Relaxed structures from a DFT study of an N dangling bond (backed by two Al and one Ga) near the interface of Si3N4 on the polar faces of Al0.25Ga0.75N

They can include metastable forms and reference structures, such as a clean host or a free molecule. Learned potentials proposed many of the starting structures, and made any amorphous part.

A reaction's end (Al20Ga55H22N146Si50, charge +1), relaxed in r2SCAN:
293
Lattice="11.4786 0 0 -0.4415 11.4701 0 -0.3003 -0.2072 23.7841" pbc="T T T"
H 7.258 10.315 0.007
N 10.208 1.198 0.467
N 0.043 6.635 0.533
N 9.172 4.412 0.674
N 6.987 1.983 0.768
N 3.825 2.718 0.827
N 0.742 3.527 0.832
N 6.088 5.032 0.759
N 2.128 8.905 0.815
N 10.564 9.687 0.797
N 4.299 11.081 0.771
N 1.648 0.428 0.881
N 3.102 5.81 0.926
N 8.301 7.375 0.905
N 5.242 8.045 0.895
N 7.464 10.422 0.99
Ga 8.732 2.511 1.236
Ga 10.133 7.852 1.32
Al 9.238 10.969 1.301
Ga 6.548 0.282 1.418
Al 0.345 1.738 1.376
Ga 5.698 3.202 1.391
Ga 10.943 4.887 1.394
Ga 7.832 5.578 1.438
Al 4.763 6.272 1.441
Ga 1.79 7.045 1.365
Al 0.825 10.127 1.417
Ga 3.445 0.921 1.468
Ga 2.576 4.11 1.451
Ga 6.985 8.632 1.534
Ga 3.909 9.326 1.488
N 8.795 2.515 3.24
N 9.227 10.939 3.216
N 0.375 1.736 3.254
N 5.661 3.321 3.345
N 10.966 4.844 3.303
N 10.107 7.848 3.278
N 0.867 10.107 3.292
N 6.524 0.21 3.36
N 3.474 0.953 3.375
N 2.575 4.061 3.393
N 7.825 5.55 3.358
N 4.822 6.331 3.36
N 1.734 7.122 3.357
N 6.946 8.615 3.439
N 3.896 9.324 3.408
Ga 10.092 1.238 3.94
Ga 6.999 2.016 3.932
Ga 9.2 4.29 3.949
Al 3.042 5.836 3.923
Ga 10.54 9.653 3.925
Ga 1.686 0.45 3.973
Ga 3.904 2.767 3.99
Ga 0.808 3.524 3.965
Al 6.087 5.061 3.969
Ga -0.033 6.611 3.988
Ga 8.332 7.345 3.972
Al 5.217 8.078 4.01
Al 2.14 8.861 3.99
Ga 7.452 10.434 3.966
Ga 4.349 11.139 4.036
N 6.105 5.044 5.85
N 2.997 5.846 5.842
N 1.694 0.461 5.906
N 10.1 1.229 5.883
N 6.988 1.959 5.894
N 3.894 2.75 5.922
N 0.774 3.541 5.91
N 9.252 4.301 5.893
N -0.03 6.559 5.932
N 8.336 7.362 5.903
N 5.189 8.132 5.884
N 2.16 8.858 5.885
N 10.54 9.654 5.868
N 7.423 10.457 5.911
N 4.367 11.133 5.976
Al 6.549 0.215 6.532
Ga 8.762 2.501 6.513
Ga 5.671 3.262 6.535
Ga 2.569 4.054 6.526
Al 10.982 4.803 6.52
Ga 7.873 5.559 6.496
Ga 4.774 6.321 6.518
Al 1.72 7.097 6.491
Ga 10.113 7.874 6.53
Ga 6.976 8.644 6.504
Al 3.892 9.366 6.524
Ga 9.211 10.917 6.542
Ga 3.46 0.968 6.576
Ga 0.38 1.743 6.571
Ga 0.83 10.14 6.563
N 6.536 0.215 8.43
N 8.758 2.501 8.449
N 10.993 4.79 8.412
N 7.827 5.553 8.427
N 1.727 7.098 8.376
N 6.945 8.626 8.442
N 3.921 9.33 8.408
N 3.423 1.002 8.527
N 0.417 1.701 8.529
N 5.631 3.284 8.486
N 2.611 4.006 8.48
N 4.827 6.316 8.471
N 10.107 7.912 8.466
N 0.846 10.191 8.523
N 9.213 10.914 8.487
Ga 9.2 4.312 9.029
Ga -0.038 6.603 9.027
Ga 8.315 7.36 9.014
Al 5.222 8.091 9.03
Ga 10.086 1.234 9.114
Ga 6.981 1.998 9.093
Al 3.899 2.758 9.107
Ga 0.842 3.519 9.138
Al 6.108 5.033 9.05
Ga 3.021 5.815 9.091
Ga 2.155 8.856 9.117
Ga 7.428 10.408 9.084
Ga 4.311 11.133 9.07
Al 1.718 0.454 9.175
Ga 10.558 9.692 9.194
N 9.194 4.312 10.949
N 6.128 5 10.941
N -0.017 6.641 10.946
N 8.343 7.381 10.92
N 5.21 8.087 10.914
N 3.903 2.764 11.003
N 2.965 5.84 11.035
N 7.431 10.41 11.042
N 4.262 11.048 11.005
N 1.687 0.454 11.096
N 10.068 1.294 11.054
N 7.039 1.98 11.061
N 0.818 3.494 11.132
N 2.18 8.805 11.08
N 10.558 9.754 11.207
Ga 10.966 4.866 11.527
Ga 6.465 0.166 11.59
Al 8.786 2.578 11.579
Ga 5.67 3.229 11.633
Ga 7.86 5.62 11.582
Ga 4.783 6.271 11.556
Ga 10.098 7.9 11.602
Ga 6.983 8.595 11.562
Al 3.929 9.267 11.609
Ga 3.477 0.968 11.714
Al 0.351 1.706 11.658
Al 1.669 7.069 11.676
Ga 2.604 4.057 11.785
Ga 9.129 11.024 11.76
Ga 0.943 10.116 11.87
H 0.225 1.507 13.235
H 3.725 1.125 13.291
N 6.092 0.004 13.42
N 8.939 2.944 13.385
N 6.978 8.283 13.449
N 10.791 5.199 13.452
N 8.072 5.77 13.496
N 5.006 6.109 13.452
N 1.393 7.149 13.547
N 9.991 7.817 13.495
N 4.056 8.692 13.556
N 5.575 3.141 13.725
N 2.952 4.274 13.658
N 9.02 -0.005 13.8
N 1.574 9.83 13.812
H 6.548 3.391 13.943
H -0.018 4.533 13.871
Si 9.144 4.565 13.934
Si 8.393 7.414 14.003
Si 5.487 7.617 14.041
H 4.26 9.627 13.95
Si -0.215 6.839 14.114
Si 4.555 4.655 14.211
H 0.44 2.651 14.292
Si 2.382 8.341 14.313
Si 5.602 1.341 14.444
H 9.319 10.969 14.352
Si 6.955 11.18 14.482
Si 8.835 1.72 14.564
N 0.549 3.387 15.004
N 7.256 1.381 15.145
Si 2.171 3.896 15.119
Si 0.894 10.604 15.105
N 1.523 0.805 15.376
N 10.667 10.647 15.527
N 9.199 4.32 15.602
N 3.369 2.737 15.711
N 8.462 7.855 15.712
N 4.655 0.462 15.769
N 10.09 1.835 15.769
N 5.686 7.651 15.754
N 6.586 10.174 15.788
N 4.709 4.835 15.945
N -0.384 6.79 15.868
Si 10.613 3.456 16.025
N 2.804 8.045 16.006
Si -0.104 0.808 16.128
Si 3.022 1.175 16.142
H 9.038 5.114 16.207
N 1.949 5.25 16.248
Si 7.033 8.585 16.291
Si 9.803 7.581 16.744
Si 4.369 7.927 16.746
N 1.28 10.023 16.748
Si 4.54 3.344 16.837
Si 5.264 10.861 16.772
H 6.421 2.061 16.922
Si 0.498 5.749 17.001
Si 3.443 5.392 17.051
Si -0.371 10.196 17.145
Si 2.506 9.164 17.444
N 4.242 9.574 17.388
N 11.071 4.206 17.469
N 5.698 2.364 17.582
H 6.802 6.046 17.695
N 2.595 1.347 17.794
N 10.297 8.914 17.79
N -0.149 0.313 17.858
N 9.394 6.433 17.94
N 6.853 0.117 18.031
N 4.051 6.7 17.953
N 7.08 8.762 18.008
N 3.496 4.003 18.058
H 2.019 0.616 18.186
N 0.603 6.742 18.442
H 8.751 2.137 18.474
Si 7.924 5.992 18.646
Si 7.369 10.354 18.73
Si 2.667 2.733 18.788
Si 10.056 3.884 18.903
Si 5.925 1.274 19.004
N 9.632 2.203 18.98
N 8.35 4.427 19.196
Si 10.563 6.508 19.22
N 2.107 8.846 19.187
Si 10.35 0.679 19.26
N 8.973 10.665 19.362
Si 10.108 9.291 19.49
Si 6.497 8.122 19.568
Si 4.268 6.279 19.671
N 4.977 -0.058 19.816
N 1.289 3.028 19.823
Si 1.603 7.265 19.787
N 10.922 4.976 19.935
N 3.783 2.311 20.003
N 5.421 4.907 20.023
N 2.559 5.856 20.13
N 7.496 6.862 20.104
N 4.89 7.924 20.127
N 6.388 2.478 20.232
N 9.903 7.767 20.171
N 6.635 9.752 20.172
Si 7.103 4.046 20.288
N 2.132 0.314 20.369
Si 1.713 10.057 20.424
Si 1.12 4.658 20.46
N -0.032 9.885 20.452
Si 3.765 0.743 20.646
Si 4.886 3.374 20.605
Si 4.781 9.734 20.65
Si 1.114 1.599 20.887
N 10.977 0.935 20.991
H -0.393 10.707 20.951
Si 8.694 7.376 21.317
N 0.707 7.368 21.419
H 0.158 8.227 21.373
N 3.133 9.876 21.532
Si 7.263 10.093 21.764
N 8.359 0.288 22.012
N 7.341 4.324 22.031
N 0.776 4.821 22.181
N 9.546 6.031 22.217
N 8.216 8.753 22.177
H 7.551 0.834 22.335
N 4.047 0.935 22.337
Si 9.793 1.265 22.345
N 4.503 3.651 22.268
N 5.533 10.146 22.263
N 1.638 2.256 22.413
N 10.095 3.038 22.373
H 5.463 6.151 22.39
Si -0.162 6.239 22.491
Si 8.948 4.413 22.681
Si 5.761 4.761 22.786
Si 4.055 10.824 22.798
Si 3.426 2.422 22.885
Si 0.352 3.349 22.887
H 1.406 0.296 23.647
H 1.908 8.656 23.577
H 10.184 9.438 23.558
H 7.943 7.329 23.678
H 4.973 7.895 23.658

A reaction's end (Al20Ga55H22N146Si50, charge +1), relaxed in r2SCAN:
293
Lattice="11.4786 0 0 -0.4415 11.4701 0 -0.3003 -0.2072 23.7841" pbc="T T T"
H 7.27 10.313 0.017
N 10.186 1.191 0.489
N 0.044 6.62 0.538
N 9.179 4.401 0.67
N 6.986 1.975 0.772
N 3.834 2.707 0.834
N 0.748 3.507 0.835
N 6.091 5.021 0.768
N 2.123 8.891 0.834
N 10.553 9.672 0.826
N 4.303 11.075 0.775
N 1.628 0.408 0.917
N 3.102 5.797 0.926
N 8.304 7.364 0.914
N 5.241 8.036 0.904
N 7.464 10.416 1.002
Ga 8.718 2.508 1.271
Ga 10.14 7.845 1.344
Al 9.239 10.953 1.336
Ga 6.535 0.275 1.43
Ga 3.351 0.885 1.437
Al 0.409 1.67 1.366
Ga 5.688 3.183 1.406
Ga 10.954 4.862 1.404
Ga 7.836 5.567 1.447
Al 4.76 6.264 1.45
Ga 1.796 7.041 1.377
Al 0.837 10.181 1.41
Ga 2.584 4.094 1.459
Ga 6.982 8.624 1.542
Ga 3.9 9.323 1.495
N 9.225 10.932 3.239
N 0.358 1.746 3.27
N 8.788 2.511 3.256
N 10.965 4.837 3.309
N 10.103 7.834 3.293
N 0.86 10.072 3.316
N 6.526 0.202 3.37
N 3.485 0.948 3.377
N 5.661 3.314 3.356
N 2.575 4.051 3.4
N 7.826 5.54 3.364
N 4.822 6.322 3.367
N 1.736 7.105 3.367
N 6.947 8.606 3.446
N 3.896 9.315 3.416
Ga 1.683 0.437 3.93
Ga 10.098 1.236 3.949
Ga 6.993 2.007 3.943
Al 3.042 5.823 3.93
Ga 10.548 9.642 3.935
Ga 3.9 2.747 3.989
Ga 0.806 3.511 3.97
Ga 9.202 4.284 3.958
Al 6.086 5.051 3.974
Ga -0.031 6.601 3.994
Ga 8.331 7.337 3.979
Al 5.214 8.072 4.013
Al 2.136 8.851 3.995
Ga 7.451 10.427 3.975
Ga 4.341 11.138 4.034
N 2.999 5.838 5.849
N 1.693 0.455 5.894
N 10.097 1.224 5.895
N 6.988 1.953 5.904
N 3.895 2.745 5.927
N 0.775 3.538 5.919
N 9.253 4.295 5.901
N 6.107 5.038 5.856
N -0.03 6.552 5.94
N 8.336 7.355 5.911
N 5.191 8.124 5.89
N 2.163 8.847 5.894
N 10.537 9.646 5.881
N 7.421 10.45 5.921
N 4.368 11.125 5.982
Al 6.546 0.208 6.534
Ga 8.762 2.495 6.517
Ga 5.668 3.256 6.536
Ga 2.57 4.046 6.526
Al 10.984 4.797 6.525
Ga 7.873 5.553 6.499
Ga 4.775 6.315 6.519
Al 1.722 7.091 6.493
Ga 10.114 7.868 6.533
Ga 6.976 8.637 6.505
Al 3.893 9.361 6.523
Ga 9.211 10.911 6.543
Ga 3.454 0.96 6.566
Ga 0.385 1.733 6.562
Ga 0.832 10.139 6.553
N 6.537 0.211 8.434
N 10.993 4.787 8.418
N 7.828 5.55 8.432
N 1.727 7.092 8.38
N 6.947 8.621 8.446
N 3.924 9.325 8.411
N 3.423 0.998 8.526
N 0.419 1.697 8.53
N 8.759 2.499 8.456
N 5.632 3.281 8.491
N 2.612 4.003 8.484
N 4.829 6.312 8.475
N 10.108 7.907 8.472
N 0.849 10.189 8.524
N 9.214 10.911 8.492
Ga 9.201 4.309 9.029
Al 6.109 5.029 9.049
Ga -0.037 6.599 9.026
Ga 8.316 7.356 9.014
Al 5.224 8.087 9.028
Ga 10.089 1.232 9.11
Ga 6.981 1.994 9.091
Al 3.9 2.754 9.103
Ga 0.843 3.514 9.133
Ga 3.022 5.811 9.088
Ga 2.156 8.853 9.11
Ga 7.429 10.404 9.08
Ga 4.31 11.13 9.063
Al 1.72 0.452 9.171
Ga 10.56 9.689 9.186
N 6.131 5 10.942
N -0.015 6.641 10.949
N 8.345 7.38 10.923
N 5.214 8.086 10.915
N 3.904 2.763 11.003
N 9.195 4.312 10.951
N 2.967 5.839 11.035
N 7.433 10.408 11.041
N 4.263 11.047 11.004
N 1.693 0.456 11.101
N 10.071 1.294 11.053
N 7.04 1.977 11.062
N 0.819 3.494 11.133
N 2.183 8.802 11.077
N 10.561 9.753 11.205
Ga 10.967 4.865 11.522
Ga 6.468 0.162 11.582
Al 8.787 2.577 11.575
Ga 5.673 3.229 11.625
Ga 7.861 5.619 11.579
Ga 4.785 6.271 11.551
Ga 10.101 7.9 11.597
Ga 6.985 8.595 11.56
Al 3.93 9.265 11.602
Ga 3.484 0.969 11.707
Al 0.352 1.708 11.655
Al 1.672 7.067 11.671
Ga 9.132 11.023 11.746
Ga 2.605 4.057 11.777
Ga 0.946 10.114 11.854
H 0.222 1.519 13.234
H 3.773 1.139 13.293
N 6.089 -0.009 13.412
N 8.938 2.947 13.382
N 5.009 6.11 13.45
N 10.792 5.201 13.451
N 8.074 5.774 13.497
N 1.397 7.147 13.547
N 9.995 7.821 13.494
N 6.982 8.287 13.452
N 4.062 8.689 13.555
N 5.575 3.144 13.721
N 2.952 4.277 13.654
N 9.016 -0.002 13.794
N 1.589 9.828 13.8
H 6.548 3.391 13.94
H -0.015 4.537 13.865
Si 9.144 4.566 13.929
H 4.265 9.627 13.942
Si 8.398 7.417 13.999
Si 5.492 7.618 14.037
Si -0.212 6.841 14.107
Si 4.558 4.657 14.203
H 0.438 2.665 14.28
Si 2.389 8.339 14.306
H 9.316 10.97 14.337
Si 5.59 1.337 14.419
Si 6.952 11.181 14.474
Si 8.826 1.72 14.555
N 0.551 3.386 15.008
N 7.247 1.381 15.13
Si 2.173 3.9 15.113
Si 0.914 10.607 15.084
N 1.539 0.81 15.351
N 10.681 10.654 15.502
N 9.197 4.322 15.6
N 3.37 2.745 15.708
N 8.468 7.861 15.713
N 4.653 0.46 15.759
N 10.091 1.835 15.755
N 5.689 7.654 15.754
N 6.588 10.178 15.786
N 4.713 4.843 15.939
N -0.381 6.793 15.866
Si 10.607 3.457 16.019
N 2.805 8.051 16.006
Si -0.087 0.822 16.079
Si 3.031 1.18 16.129
H 9.033 5.118 16.2
N 1.952 5.254 16.245
Si 7.035 8.59 16.285
Si 9.809 7.583 16.738
Si 4.37 7.932 16.743
N 1.29 10.038 16.736
Si 4.545 3.352 16.827
Si 5.263 10.867 16.761
H 6.428 2.069 16.914
Si 3.448 5.399 17.044
Si 0.504 5.754 16.994
Si -0.361 10.208 17.112
Si 2.511 9.176 17.439
N 4.246 9.579 17.387
N 11.072 4.208 17.463
N 5.698 2.368 17.57
H 6.813 6.054 17.697
N -0.137 0.329 17.829
N 2.599 1.352 17.78
N 10.314 8.934 17.786
N 9.403 6.449 17.949
N 6.847 0.123 18.022
N 4.051 6.708 17.952
N 7.088 8.768 18.005
N 3.502 4.011 18.052
H 2.064 0.606 18.193
N 0.611 6.756 18.432
Si 7.932 6 18.65
Si 7.356 10.362 18.719
Si 2.676 2.738 18.772
Si 10.063 3.909 18.889
Si 5.915 1.282 18.99
H 8.634 2.199 19.029
N 9.648 2.23 19.006
Si 10.335 0.694 19.173
N 8.358 4.439 19.207
Si 10.578 6.523 19.223
N 2.082 8.875 19.188
N 8.976 10.689 19.339
Si 10.092 9.304 19.467
Si 6.503 8.131 19.567
Si 4.276 6.281 19.668
N 4.981 -0.062 19.806
N 1.29 3.033 19.808
Si 1.613 7.269 19.777
N 10.933 4.99 19.926
N 3.796 2.309 19.985
N 5.426 4.908 20.017
N 2.57 5.862 20.125
N 7.5 6.87 20.107
N 4.895 7.931 20.122
N 6.404 2.485 20.215
N 9.903 7.789 20.171
N 6.649 9.76 20.172
Si 7.097 4.07 20.293
N 2.139 0.313 20.352
Si 1.123 4.667 20.467
N -0.049 9.859 20.545
Si 1.735 10.06 20.466
Si 3.782 0.744 20.645
Si 4.892 3.373 20.607
Si 4.787 9.739 20.653
Si 1.189 1.637 20.891
N 11.018 0.881 21.015
H -0.137 -0.111 21.078
Si 8.697 7.378 21.322
H 0.094 8.116 21.297
N 0.711 7.327 21.402
H -0.441 9.697 21.473
N 3.139 9.874 21.543
Si 7.26 10.101 21.773
N 8.354 0.301 22.011
N 7.346 4.324 22.032
N 0.771 4.81 22.182
N 9.55 6.028 22.209
N 8.252 8.78 22.163
H 7.533 0.844 22.312
N 4.075 0.938 22.323
N 4.515 3.645 22.265
N 5.534 10.147 22.257
N 1.684 2.296 22.391
N 10.109 3.014 22.357
H 5.473 6.139 22.394
Si 9.75 1.274 22.468
Si -0.159 6.221 22.513
Si 8.952 4.405 22.685
Si 5.764 4.75 22.804
Si 4.055 10.827 22.818
Si 3.442 2.411 22.903
Si 0.38 3.336 22.903
H 1.906 8.659 23.598
H 10.149 9.425 23.591
H 7.95 7.302 23.688
H 4.968 7.884 23.667

A reaction's end (Al20Ga55H22N146Si50, charge +1), relaxed in r2SCAN under constraints:
293
Lattice="11.4786 0 0 -0.4415 11.4701 0 -0.3003 -0.2072 23.7841" pbc="T T T"
H 7.279 10.311 0.017
N 10.199 1.198 0.466
N 0.042 6.647 0.523
N 9.174 4.41 0.672
N 6.988 1.983 0.775
N 3.83 2.718 0.831
N 0.743 3.527 0.835
N 6.085 5.028 0.761
N 4.3 11.083 0.773
N 8.299 7.37 0.913
N 5.242 8.045 0.905
N 2.128 8.907 0.855
N 1.643 0.426 0.998
N 3.092 5.809 0.959
N 10.557 9.683 1.011
N 7.462 10.424 1.003
Ga 8.74 2.498 1.24
Ga 10.133 7.886 1.318
Al 9.255 10.947 1.308
Ga 6.541 0.278 1.421
Al 0.383 1.694 1.36
Ga 5.691 3.193 1.398
Ga 10.947 4.89 1.394
Ga 7.836 5.577 1.441
Al 4.769 6.276 1.446
Ga 1.777 7.065 1.378
Al 0.82 10.17 1.442
Ga 3.384 0.902 1.452
Ga 2.569 4.091 1.458
Ga 6.989 8.633 1.543
Ga 3.904 9.333 1.5
N 8.788 2.52 3.246
N 9.205 10.954 3.248
N 0.356 1.755 3.271
N 10.964 4.847 3.305
N 10.096 7.826 3.304
N 6.521 0.21 3.367
N 3.49 0.961 3.389
N 5.66 3.323 3.352
N 2.574 4.061 3.4
N 7.82 5.547 3.362
N 4.819 6.329 3.365
N 1.734 7.116 3.369
N 6.945 8.613 3.45
N 3.9 9.323 3.422
N 0.878 10.097 3.359
Ga 1.685 0.456 3.942
Ga 10.09 1.244 3.944
Ga 6.997 2.014 3.93
Ga 9.199 4.29 3.946
Al 3.039 5.833 3.928
Ga 10.538 9.65 3.898
Ga 3.904 2.762 3.99
Ga 0.8 3.523 3.964
Al 6.085 5.058 3.97
Ga -0.037 6.609 3.994
Ga 8.329 7.342 3.977
Al 5.217 8.08 4.013
Al 2.143 8.86 4.004
Ga 7.447 10.436 3.972
Ga 4.345 11.144 4.037
N 2.996 5.843 5.85
N 1.693 0.466 5.905
N 10.097 1.231 5.896
N 6.986 1.959 5.9
N 3.893 2.752 5.93
N 0.774 3.545 5.918
N 9.251 4.301 5.897
N 6.103 5.043 5.855
N -0.03 6.556 5.944
N 8.331 7.359 5.913
N 5.189 8.128 5.892
N 2.164 8.85 5.903
N 10.534 9.652 5.869
N 7.417 10.455 5.923
N 4.366 11.131 5.987
Al 6.546 0.214 6.531
Ga 8.759 2.501 6.51
Ga 5.669 3.26 6.532
Ga 2.567 4.052 6.523
Al 10.98 4.803 6.52
Ga 7.872 5.557 6.494
Ga 4.773 6.32 6.516
Al 1.719 7.094 6.494
Ga 10.112 7.877 6.522
Ga 6.974 8.642 6.502
Al 3.892 9.365 6.525
Ga 0.825 10.144 6.543
Ga 9.211 10.914 6.533
Ga 3.453 0.966 6.568
Ga 0.382 1.741 6.562
N 6.534 0.214 8.435
N 10.99 4.788 8.417
N 7.824 5.551 8.43
N 1.725 7.093 8.383
N 6.943 8.623 8.447
N 3.921 9.328 8.414
N 3.421 1.002 8.53
N 0.416 1.7 8.533
N 8.755 2.5 8.453
N 5.628 3.282 8.491
N 2.609 4.005 8.485
N 4.825 6.313 8.476
N 10.105 7.91 8.468
N 0.845 10.191 8.521
N 9.211 10.914 8.488
Ga 9.197 4.309 9.023
Al 6.105 5.031 9.045
Ga -0.043 6.602 9.02
Ga 8.314 7.358 9.007
Al 5.22 8.089 9.025
Ga 10.085 1.233 9.106
Ga 6.979 1.996 9.087
Al 3.897 2.756 9.1
Ga 0.838 3.516 9.13
Ga 3.019 5.813 9.086
Ga 2.151 8.857 9.106
Ga 7.428 10.406 9.075
Ga 4.308 11.133 9.061
Al 1.716 0.453 9.168
Ga 10.557 9.691 9.18
N 9.191 4.309 10.948
N 6.126 4.999 10.941
N -0.021 6.64 10.946
N 8.341 7.379 10.919
N 5.207 8.083 10.914
N 3.9 2.763 11.006
N 2.964 5.837 11.04
N 7.43 10.407 11.038
N 4.26 11.046 11.004
N 1.688 0.455 11.1
N 10.068 1.293 11.053
N 7.036 1.976 11.062
N 0.817 3.495 11.134
N 2.176 8.802 11.077
N 10.556 9.752 11.204
Ga 10.962 4.865 11.517
Ga 4.784 6.27 11.546
Ga 6.465 0.16 11.578
Al 8.783 2.575 11.572
Ga 5.672 3.228 11.619
Ga 7.86 5.618 11.569
Ga 10.094 7.899 11.591
Ga 6.981 8.595 11.552
Al 3.924 9.265 11.597
Ga 3.479 0.964 11.705
Al 0.348 1.706 11.653
Al 1.665 7.068 11.665
Ga 9.129 11.022 11.745
Ga 2.602 4.053 11.766
Ga 0.938 10.114 11.854
H 0.224 1.522 13.235
H 3.762 1.135 13.291
N 6.092 -0.011 13.411
N 8.93 2.943 13.381
N 10.781 5.198 13.446
N 6.971 8.282 13.444
N 8.062 5.769 13.491
N 5.001 6.105 13.452
N 1.392 7.136 13.546
N 9.984 7.81 13.489
N 4.05 8.686 13.552
N 5.574 3.139 13.728
N 2.959 4.273 13.666
N 9.018 -0.007 13.796
N 1.566 9.818 13.809
H 6.55 3.381 13.938
H -0.03 4.53 13.861
Si 9.136 4.562 13.928
H 4.254 9.623 13.942
Si 8.384 7.413 13.998
Si 5.482 7.622 14.037
Si -0.223 6.833 14.107
Si 4.575 4.649 14.216
H 0.438 2.66 14.286
Si 2.378 8.336 14.306
H 9.319 10.969 14.344
Si 5.598 1.33 14.421
Si 6.955 11.174 14.474
Si 8.83 1.715 14.555
N 0.541 3.395 15.002
N 7.249 1.376 15.132
Si 2.152 3.914 15.131
Si 0.886 10.597 15.098
N 1.52 0.8 15.363
N 10.662 10.648 15.518
N 9.19 4.322 15.599
N 3.345 2.754 15.71
N 5.682 7.65 15.749
N 8.453 7.848 15.706
N 4.649 0.473 15.756
N 10.085 1.837 15.76
N 6.582 10.173 15.782
N 4.713 4.835 15.947
N -0.39 6.787 15.861
Si 10.602 3.458 16.024
N 2.803 8.038 16.001
Si -0.111 0.808 16.12
Si 3.014 1.175 16.126
H 9.027 5.118 16.201
N 1.947 5.263 16.252
Si 7.028 8.585 16.291
Si 9.794 7.576 16.736
Si 4.368 7.926 16.744
N 1.272 10.016 16.742
Si 4.538 3.348 16.837
Si 5.264 10.87 16.764
H 6.419 2.063 16.92
Si 0.486 5.755 17.003
Si 3.444 5.398 17.056
Si -0.378 10.199 17.139
Si 2.499 9.162 17.441
N 4.232 9.581 17.363
N 11.067 4.21 17.464
N 5.685 2.356 17.572
H 6.811 6.036 17.679
N -0.153 0.318 17.847
N 2.58 1.355 17.775
N 10.28 8.912 17.767
N 9.397 6.436 17.944
N 6.838 0.121 18.023
N 3.487 4.002 18.049
N 4.055 6.703 17.951
N 7.07 8.764 18.005
H 1.971 0.638 18.147
N 0.597 6.753 18.439
H 8.737 2.142 18.503
Si 7.924 5.987 18.64
Si 7.356 10.361 18.728
Si 2.664 2.728 18.79
Si 10.056 3.886 18.903
Si 5.901 1.272 19.008
N 9.638 2.206 18.97
N 8.353 4.426 19.194
Si 10.562 6.519 19.23
N 2.123 8.839 19.174
Si 10.353 0.685 19.264
N 8.965 10.673 19.339
Si 10.083 9.294 19.458
Si 6.498 8.125 19.574
Si 4.274 6.279 19.676
N 4.97 -0.07 19.804
N 1.299 3.025 19.828
Si 1.605 7.265 19.787
N 10.934 4.979 19.926
N 3.817 2.294 19.962
N 5.422 4.902 20.009
N 2.562 5.856 20.121
N 7.497 6.859 20.091
N 4.89 7.922 20.126
N 6.395 2.477 20.22
N 9.885 7.783 20.171
N 6.633 9.756 20.17
Si 7.109 4.044 20.292
N -0.027 9.905 20.346
N 2.135 0.318 20.356
Si 1.723 10.061 20.408
Si 1.128 4.653 20.471
Si 3.768 0.737 20.647
Si 4.889 3.37 20.606
Si 4.774 9.733 20.657
Si 1.115 1.588 20.907
H -0.391 10.707 20.881
N 10.979 0.926 20.986
Si 8.683 7.367 21.329
N 0.696 7.366 21.39
H 0.148 8.223 21.362
N 3.127 9.877 21.519
Si 7.243 10.092 21.776
N 8.358 0.277 22.01
N 7.343 4.32 22.029
N 0.775 4.828 22.182
N 9.548 6.024 22.201
N 8.154 8.722 22.173
H 7.557 0.825 22.348
N 4.062 0.94 22.325
N 4.498 3.646 22.26
N 5.515 10.148 22.257
Si 9.801 1.244 22.377
N 1.653 2.28 22.401
N 10.104 3.031 22.367
H 5.462 6.137 22.384
Si -0.162 6.247 22.5
Si 8.954 4.401 22.685
H -0.026 9.816 22.659
Si 5.76 4.75 22.795
Si 4.04 10.826 22.81
Si 3.419 2.411 22.897
Si 0.358 3.348 22.895
H -0.556 9.684 23.226
H 1.883 8.695 23.617
H 7.935 7.329 23.687
H 4.975 7.903 23.669
